Relaxed structures from a DFT study of interstitial N at the coincidence interface of Si-terminated CoSi2(111) with N-terminated WC-type TaN(0001)

They can include metastable forms and reference structures, such as a clean host or a free molecule. Learned potentials proposed many of the starting structures, and made any amorphous part.

A slab (Co35N49Si70Ta36), relaxed in r2SCAN with the first 45 atoms held:
190
Lattice="9.3964 3.255 0 -7.5171 6.51 0 0 0 36.38" pbc="T T F"
Ta 7.834 2.741 13.385
Ta 1.243 6.477 13.397
Ta -1.62 7.061 13.447
Ta -4.402 7.584 13.423
Ta 0.34 1.654 13.502
Ta 5.021 3.206 13.506
Ta 2.19 3.766 13.502
Ta -0.641 4.386 13.514
Ta -3.502 4.877 13.504
Ta 6.88 5.431 13.491
Ta 4.037 5.917 13.502
Ta 3.084 8.672 13.487
N -1.221 1.073 14.719
N 1.466 8.096 14.665
N -2.223 3.815 14.759
N 5.325 4.849 14.752
N -0.349 6.086 14.77
N -5.903 7.038 14.83
N 4.295 7.526 14.759
N -1.121 8.677 14.821
N 3.455 2.626 14.873
N 0.604 3.313 14.901
N 2.375 5.402 14.858
N -3.159 6.54 14.853
Si 0.085 7.573 15.648
Si -4.241 7.507 15.932
Si 1.646 4.193 16.083
Si -0.588 0.895 16.301
Si -2.207 4.074 16.448
Si 5.314 4.475 16.415
Si 3.679 7.435 16.369
Co -2.213 6.383 16.715
Co -6.064 6.495 16.767
Co 6.92 2.899 16.895
Co 3.489 3.047 16.857
Co 1.75 6.306 16.904
Co -0.223 3.015 17.001
Co 5.385 6.49 17.513
Si -0.274 5.268 17.642
Si -4.089 5.486 17.621
Si 1.522 8.485 17.634
Si -2.158 1.924 17.802
Si 5.203 1.877 17.822
Si 1.625 2.029 17.787
Si 3.479 5.184 17.825
N -2.195 3.791 3.453
N -2.206 3.809 4.544
N 1.521 0.562 6.501
N 3.424 2.713 6.51
N 0.576 3.297 6.521
N -4.986 4.364 6.52
N 8.078 4.371 6.512
N 5.358 4.888 6.522
N 2.516 5.434 6.503
N -0.331 5.913 6.509
N -3.178 6.458 6.513
N 1.546 8.14 6.494
N -1.28 8.653 6.493
Ta 0.267 1.649 7.547
Ta -1.595 7.012 7.533
Ta 7.803 2.717 7.554
Ta 5.001 3.252 7.573
Ta 2.165 3.801 7.575
Ta 4.088 5.972 7.554
Ta 1.233 6.495 7.558
Ta -4.407 7.578 7.567
Ta 3.125 8.677 7.565
Ta -0.649 4.338 7.67
Ta -3.459 4.873 7.671
Ta 6.872 5.423 7.672
N 1.545 0.54 9.133
N 6.242 2.165 9.123
N 3.428 2.708 9.133
N 8.117 4.345 9.149
N 2.493 5.415 9.135
N -0.328 5.949 9.143
N -3.164 6.494 9.148
N 1.55 8.132 9.113
N 0.609 3.264 9.159
N -2.212 3.795 9.181
N 5.317 4.873 9.159
N 4.372 7.595 9.155
Ta 3.111 1.08 10.549
Ta 7.814 2.711 10.532
Ta 1.238 6.503 10.536
Ta -1.587 7.047 10.545
Ta 0.297 1.629 10.566
Ta 4.995 3.249 10.563
Ta 2.18 3.791 10.566
Ta -0.648 4.336 10.59
Ta -3.468 4.872 10.59
Ta 6.873 5.428 10.591
Ta 4.056 5.958 10.573
Ta 3.112 8.675 10.553
N 1.54 0.534 11.998
N -1.252 1.103 11.99
N 6.249 2.165 11.973
N 3.439 2.707 12.005
N 0.615 3.265 12.024
N -2.214 3.808 12.039
N 5.309 4.865 12.024
N 2.49 5.401 11.993
N -0.341 5.974 11.979
N -3.158 6.498 11.992
N 4.347 7.581 12.02
N 1.55 8.13 11.951
Si -2.169 6.251 19.149
Si 3.427 3.01 19.249
Si 7.142 2.967 19.21
Si -6 6.288 19.152
Si 1.558 6.269 19.192
Si -0.305 3.005 19.265
Si 5.275 6.144 19.614
Co -4.085 5.129 19.862
Co 1.533 8.438 19.932
Co 1.573 1.893 20.031
Co 5.275 1.871 20.04
Co -0.325 5.186 19.956
Co 3.374 5.134 20.096
Co 7.21 5.125 20.057
Si -0.3 0.811 20.794
Si -2.176 4.09 20.782
Si 1.505 4.059 20.815
Si -4.1 7.282 20.789
Si -0.33 7.335 20.777
Si 3.384 7.359 20.782
Si 5.299 4.007 20.851
Si 1.547 1.891 22.336
Si 5.299 1.88 22.346
Si -4.093 5.144 22.258
Si -0.334 5.161 22.299
Si 1.54 8.413 22.286
Si 3.41 5.14 22.378
Si 7.18 5.14 22.36
Co -0.336 0.802 23.085
Co -2.219 4.072 23.065
Co 1.526 4.061 23.105
Co 5.294 4.054 23.122
Co -4.097 7.289 23.076
Co -0.323 7.322 23.074
Co 3.424 7.334 23.067
Si -0.35 2.975 23.847
Si -5.98 6.231 23.845
Si -2.207 6.231 23.835
Si 1.547 6.238 23.844
Si 5.299 6.239 23.838
Si 3.409 2.956 23.852
Si 7.183 2.971 23.853
Si -0.338 0.801 25.391
Si -2.215 4.057 25.38
Si 1.54 4.054 25.402
Si 5.301 4.051 25.413
Si -4.094 7.31 25.386
Si -0.332 7.312 25.384
Si 3.422 7.315 25.382
Co -0.339 2.969 26.147
Co -5.974 6.228 26.145
Co -2.212 6.226 26.137
Co 1.545 6.227 26.145
Co 5.302 6.227 26.143
Co 3.418 2.965 26.152
Co 7.184 2.966 26.154
Si 1.54 1.882 26.938
Si 5.302 1.882 26.935
Si -4.092 5.14 26.921
Si -0.334 5.138 26.929
Si 3.423 5.138 26.93
Si 7.181 5.138 26.929
Si 1.548 8.393 26.934
Si -0.337 2.969 28.45
Si -5.976 6.225 28.449
Si -2.215 6.225 28.444
Si 1.545 6.224 28.448
Si 5.301 6.225 28.45
Si 3.42 2.967 28.452
Si 7.182 2.968 28.454
Co 1.541 1.882 29.224
Co 5.302 1.88 29.222
Co -4.093 5.139 29.206
Co -0.335 5.139 29.216
Co 3.424 5.137 29.217
Co 7.179 5.138 29.215
Co 1.545 8.391 29.221
Si -0.339 0.797 29.876
Si -2.215 4.054 29.865
Si 1.543 4.053 29.873
Si 5.301 4.051 29.873
Si -4.095 7.307 29.872
Si -0.335 7.307 29.874
Si 3.425 7.308 29.868

A slab (Co35N49Si70Ta36), relaxed in r2SCAN with the first 45 atoms held:
190
Lattice="9.3964 3.255 0 -7.5171 6.51 0 0 0 36.38" pbc="T T F"
Ta 7.834 2.741 13.385
Ta 1.243 6.477 13.397
Ta -1.62 7.061 13.447
Ta -4.402 7.584 13.423
Ta 0.34 1.654 13.502
Ta 5.021 3.206 13.506
Ta 2.19 3.766 13.502
Ta -0.641 4.386 13.514
Ta -3.502 4.877 13.504
Ta 6.88 5.431 13.491
Ta 4.037 5.917 13.502
Ta 3.084 8.672 13.487
N -1.221 1.073 14.719
N 1.466 8.096 14.665
N -2.223 3.815 14.759
N 5.325 4.849 14.752
N -0.349 6.086 14.77
N -5.903 7.038 14.83
N 4.295 7.526 14.759
N -1.121 8.677 14.821
N 3.455 2.626 14.873
N 0.604 3.313 14.901
N 2.375 5.402 14.858
N -3.159 6.54 14.853
Si 0.085 7.573 15.648
Si -4.241 7.507 15.932
Si 1.646 4.193 16.083
Si -0.588 0.895 16.301
Si -2.207 4.074 16.448
Si 5.314 4.475 16.415
Si 3.679 7.435 16.369
Co -2.213 6.383 16.715
Co -6.064 6.495 16.767
Co 6.92 2.899 16.895
Co 3.489 3.047 16.857
Co 1.75 6.306 16.904
Co -0.223 3.015 17.001
Co 5.385 6.49 17.513
Si -0.274 5.268 17.642
Si -4.089 5.486 17.621
Si 1.522 8.485 17.634
Si -2.158 1.924 17.802
Si 5.203 1.877 17.822
Si 1.625 2.029 17.787
Si 3.479 5.184 17.825
N 1.542 0.548 6.513
N 6.242 2.172 6.504
N 3.427 2.716 6.516
N 0.609 3.262 6.521
N -2.211 3.803 6.524
N 8.124 4.349 6.513
N 5.307 4.886 6.523
N 2.492 5.427 6.514
N -0.333 5.969 6.507
N -3.156 6.51 6.512
N 4.364 7.598 6.52
N 1.545 8.142 6.5
Ta 3.112 1.078 7.578
Ta 0.295 1.626 7.587
Ta 7.812 2.709 7.564
Ta 4.995 3.249 7.584
Ta 2.177 3.792 7.587
Ta -0.644 4.336 7.591
Ta -3.465 4.875 7.592
Ta 6.874 5.423 7.594
Ta 4.058 5.961 7.593
Ta 1.237 6.503 7.567
Ta -1.587 7.045 7.571
Ta 3.113 8.674 7.578
N 1.546 0.539 9.144
N 6.243 2.166 9.133
N 3.429 2.708 9.148
N 8.127 4.347 9.144
N 2.493 5.413 9.145
N -0.334 5.957 9.137
N -3.154 6.499 9.143
N 1.551 8.132 9.128
N 0.609 3.253 9.154
N -2.212 3.794 9.157
N 5.308 4.878 9.156
N 4.368 7.585 9.152
Ta 7.815 2.714 10.536
Ta 1.236 6.502 10.54
Ta -1.587 7.046 10.549
Ta 3.113 1.078 10.553
Ta 0.297 1.63 10.57
Ta 4.996 3.251 10.568
Ta 2.177 3.79 10.571
Ta -0.647 4.336 10.576
Ta -3.468 4.873 10.576
Ta 6.873 5.427 10.578
Ta 4.056 5.958 10.577
Ta 3.114 8.673 10.558
N 1.54 0.534 12.001
N -1.255 1.105 11.991
N 6.249 2.165 11.976
N 3.439 2.707 12.006
N 0.612 3.267 12.024
N -2.214 3.808 12.03
N 5.311 4.867 12.024
N 2.49 5.401 11.996
N -0.342 5.971 11.979
N -3.158 6.495 11.992
N 4.35 7.582 12.02
N 1.55 8.13 11.952
Si -2.172 6.25 19.15
Si 7.144 2.967 19.213
Si -6.001 6.285 19.157
Si 1.555 6.268 19.195
Si -0.311 3.005 19.27
Si 3.425 3.01 19.256
Si 5.272 6.146 19.614
Co -4.087 5.127 19.862
Co 1.534 8.435 19.932
Co 1.568 1.892 20.027
Co 5.274 1.871 20.037
Co -0.333 5.185 19.952
Co 3.371 5.136 20.096
Co 7.206 5.125 20.056
Si -0.306 0.809 20.793
Si 5.296 4.009 20.846
Si -2.182 4.087 20.79
Si 1.496 4.061 20.805
Si -4.104 7.28 20.778
Si -0.332 7.335 20.773
Si 3.382 7.359 20.792
Si 1.536 1.894 22.332
Si 5.292 1.882 22.342
Si -4.096 5.141 22.259
Si -0.346 5.166 22.295
Si 1.534 8.418 22.285
Si 7.176 5.138 22.362
Si 3.399 5.153 22.379
Co -0.339 0.804 23.089
Co -2.222 4.067 23.081
Co 1.509 4.068 23.091
Co 5.286 4.061 23.114
Co -4.105 7.289 23.061
Co -0.332 7.327 23.07
Co 3.418 7.345 23.086
Si 3.404 2.966 23.831
Si -2.209 6.228 23.84
Si -0.358 2.978 23.88
Si 7.171 2.974 23.863
Si -5.983 6.234 23.88
Si 1.538 6.249 23.851
Si 5.293 6.244 23.864
Si -4.083 7.295 25.341
Si -0.378 0.791 25.373
Si -2.215 4.045 25.403
Si 1.522 4.101 25.363
Si 5.299 4.064 25.398
Si -0.346 7.319 25.38
Si 3.412 7.344 25.401
Co 3.394 2.967 26.131
Co -2.235 6.23 26.145
Co -0.319 2.955 26.215
Co 7.168 2.974 26.172
Co 1.527 6.242 26.162
Co 5.292 6.225 26.169
Co -5.981 6.273 26.218
Si 1.542 1.9 26.696
Si 5.313 1.867 26.927
Si -4.111 5.133 26.939
Si -0.357 5.143 26.929
Si 3.4 5.177 26.933
Si 7.171 5.147 26.987
Si 1.534 8.417 26.968
Si 3.585 3.061 28.291
Si -2.238 6.215 28.436
Si 1.506 6.233 28.444
Si -0.245 2.862 28.526
Si 7.137 2.966 28.452
Si 5.252 6.222 28.479
Si -6.053 6.379 28.529
Co -0.395 5.064 29.224
Co -4.224 5.166 29.236
N 1.015 1.598 29.3
Co -2.212 1.916 29.287
Co 5.25 1.898 29.28
Co 3.386 5.073 29.286
Co 1.519 8.407 29.253
Si -2.329 4.09 29.832
Si 5.319 4.079 29.916
Si 3.355 7.242 29.86
Si -0.376 7.281 29.864
Si -0.485 0.727 30.015
Co 2.57 2.496 30.057
Si 1.439 4.404 30.134
Si -3.856 7.082 30.128

A slab (Co35N49Si70Ta36), relaxed in r2SCAN with the first 45 atoms held:
190
Lattice="9.3964 3.255 0 -7.5171 6.51 0 0 0 36.38" pbc="T T F"
Ta 7.834 2.741 13.385
Ta 1.243 6.477 13.397
Ta -1.62 7.061 13.447
Ta -4.402 7.584 13.423
Ta 0.34 1.654 13.502
Ta 5.021 3.206 13.506
Ta 2.19 3.766 13.502
Ta -0.641 4.386 13.514
Ta -3.502 4.877 13.504
Ta 6.88 5.431 13.491
Ta 4.037 5.917 13.502
Ta 3.084 8.672 13.487
N -1.221 1.073 14.719
N 1.466 8.096 14.665
N -2.223 3.815 14.759
N 5.325 4.849 14.752
N -0.349 6.086 14.77
N -5.903 7.038 14.83
N 4.295 7.526 14.759
N -1.121 8.677 14.821
N 3.455 2.626 14.873
N 0.604 3.313 14.901
N 2.375 5.402 14.858
N -3.159 6.54 14.853
Si 0.085 7.573 15.648
Si -4.241 7.507 15.932
Si 1.646 4.193 16.083
Si -0.588 0.895 16.301
Si -2.207 4.074 16.448
Si 5.314 4.475 16.415
Si 3.679 7.435 16.369
Co -2.213 6.383 16.715
Co -6.064 6.495 16.767
Co 6.92 2.899 16.895
Co 3.489 3.047 16.857
Co 1.75 6.306 16.904
Co -0.223 3.015 17.001
Co 5.385 6.49 17.513
Si -0.274 5.268 17.642
Si -4.089 5.486 17.621
Si 1.522 8.485 17.634
Si -2.158 1.924 17.802
Si 5.203 1.877 17.822
Si 1.625 2.029 17.787
Si 3.479 5.184 17.825
N 1.542 0.548 6.513
N 6.242 2.172 6.504
N 3.427 2.716 6.516
N 0.609 3.262 6.521
N -2.211 3.803 6.524
N 8.124 4.349 6.513
N 5.307 4.887 6.523
N 2.492 5.427 6.514
N -0.333 5.969 6.507
N -3.156 6.51 6.512
N 4.364 7.598 6.52
N 1.545 8.142 6.5
Ta 3.112 1.078 7.578
Ta 0.295 1.626 7.587
Ta 7.812 2.709 7.565
Ta 4.995 3.249 7.584
Ta 2.177 3.792 7.588
Ta -0.644 4.336 7.591
Ta -3.465 4.875 7.592
Ta 6.874 5.423 7.594
Ta 4.058 5.961 7.593
Ta 1.237 6.503 7.567
Ta -1.587 7.045 7.571
Ta 3.113 8.674 7.578
N 1.546 0.539 9.144
N 6.243 2.166 9.133
N 3.429 2.708 9.148
N 8.127 4.347 9.144
N 2.493 5.413 9.145
N -0.334 5.957 9.137
N -3.154 6.499 9.143
N 1.551 8.132 9.128
N 0.609 3.253 9.154
N -2.212 3.794 9.157
N 5.308 4.878 9.156
N 4.368 7.585 9.152
Ta 7.815 2.714 10.536
Ta 1.236 6.502 10.54
Ta -1.587 7.046 10.549
Ta 3.113 1.078 10.553
Ta 0.297 1.63 10.57
Ta 4.996 3.251 10.568
Ta 2.177 3.79 10.571
Ta -0.647 4.337 10.576
Ta -3.468 4.873 10.576
Ta 6.873 5.427 10.578
Ta 4.056 5.958 10.577
Ta 3.114 8.674 10.558
N 1.54 0.534 12.001
N -1.255 1.105 11.991
N 6.249 2.165 11.976
N 3.439 2.707 12.006
N 0.612 3.267 12.024
N -2.214 3.808 12.03
N 5.311 4.867 12.024
N 2.49 5.401 11.996
N -0.342 5.971 11.979
N -3.158 6.495 11.992
N 4.35 7.582 12.02
N 1.55 8.13 11.952
Si 3.426 3.01 19.249
Si 7.141 2.969 19.212
Si -5.999 6.288 19.152
Si -2.169 6.251 19.152
Si 1.558 6.27 19.195
Si -0.305 3.004 19.267
Si 5.274 6.146 19.615
Co -4.085 5.129 19.861
Co 1.533 8.441 19.93
Co 1.573 1.892 20.032
Co 5.273 1.871 20.038
Co -0.324 5.184 19.954
Co 3.374 5.134 20.095
Co 7.21 5.127 20.057
Si -0.301 0.813 20.796
Si 5.299 4.007 20.848
Si -2.176 4.092 20.785
Si 1.504 4.058 20.815
Si -4.1 7.281 20.792
Si -0.331 7.336 20.775
Si 3.382 7.361 20.777
Si 1.549 1.891 22.339
Si 5.299 1.878 22.344
Si -4.093 5.144 22.258
Si -0.334 5.164 22.3
Si 1.535 8.416 22.285
Si 3.41 5.14 22.377
Si 7.179 5.148 22.361
Co -0.34 0.809 23.089
Co -2.217 4.082 23.071
Co 1.526 4.062 23.106
Co 5.296 4.051 23.117
Co -4.093 7.286 23.081
Co -0.327 7.323 23.07
Co 3.42 7.335 23.06
Si -5.982 6.233 23.843
Si 5.3 6.242 23.832
Si -0.35 2.982 23.865
Si 3.41 2.957 23.856
Si 7.185 2.972 23.863
Si -2.205 6.235 23.871
Si 1.544 6.241 23.853
Si -0.341 0.822 25.396
Si 5.312 4.049 25.405
Si -2.215 4.079 25.381
Si 1.545 4.062 25.4
Si -4.086 7.308 25.388
Si -0.33 7.319 25.369
Si 3.418 7.315 25.368
Co -5.979 6.234 26.135
Co 5.307 6.224 26.126
Co -0.345 2.998 26.171
Co 3.429 2.961 26.157
Co 7.187 2.961 26.168
Co -2.197 6.247 26.201
Co 1.538 6.236 26.156
Si 1.538 1.895 26.927
Si -4.122 5.126 26.895
Si 3.43 5.135 26.909
Si 7.185 5.14 26.934
Si 1.552 8.402 26.945
Si 5.307 1.902 26.959
Si -0.333 5.15 26.969
Si -5.959 6.247 28.422
Si 1.596 6.231 28.409
Si 5.302 6.219 28.42
Si -0.345 3.028 28.479
Si 3.457 2.96 28.453
Si 7.227 2.98 28.452
Si -2.293 6.162 28.453
Co 1.543 1.927 29.204
Co -4.095 5.138 29.203
Co 3.42 5.139 29.193
Co 7.184 5.112 29.226
Co 5.318 1.878 29.279
Co -0.351 5.189 29.335
Co 1.611 8.45 29.254
Si 5.275 4.076 29.827
N -1.296 6.85 29.788
Si 3.479 7.285 29.849
Si -0.294 0.87 29.851
Si -2.28 3.978 29.877
Si 1.553 4.071 29.855
Si -4.203 7.292 29.855
Si 0.281 7.17 30.308
